Relaxed crystal structures

Sc2Mn3Al9 (Cmcm), relaxed in r2SCAN:
{"group": "Cmcm", "cell": {"a": 12.847, "b": 7.483, "c": 9.344}, "sites": [["Sc", "8g", 0.3383, 0.333, 0.25], ["Mn", "8e", 0.3257, 0, 0], ["Mn", "4a", 0, 0, 0], ["Al", "16h", 0.1667, 0.1685, 0.0799], ["Al", "8g", 0.1108, 0.4494, 0.25], ["Al", "8f", 0, 0.3369, 0.5601], ["Al", "4c", 0, 0.1219, 0.25]]}

Zr2Mn3Al9 (Cmcm), relaxed in r2SCAN:
{"group": "Cmcm", "cell": {"a": 12.786, "b": 7.45, "c": 9.336}, "sites": [["Zr", "8g", 0.3382, 0.3357, 0.25], ["Mn", "8e", 0.3236, 0, 0], ["Mn", "4a", 0, 0, 0], ["Al", "16h", 0.1669, 0.1691, 0.0818], ["Al", "8g", 0.1097, 0.4497, 0.25], ["Al", "8f", 0, 0.3363, 0.56], ["Al", "4c", 0, 0.1251, 0.25]]}

Mn2AlB (P63/mmc), relaxed in r2SCAN:
{"group": "P6_3/mmc", "cell": {"a": 2.941, "c": 12.956}, "sites": [["Mn", "4f", "1/3", "2/3", 0.0881], ["Al", "2d", "1/3", "2/3", 0.75], ["B", "2a", 0, 0, 0]]}

Mn2AlB (P-6m2), relaxed in r2SCAN:
{"group": "P-6m2", "cell": {"a": 2.842, "c": 6.745}, "sites": [["Mn", "2h", "1/3", "2/3", 0.1907], ["B", "1a", 0, 0, 0], ["Al", "1f", "2/3", "1/3", 0.5]]}
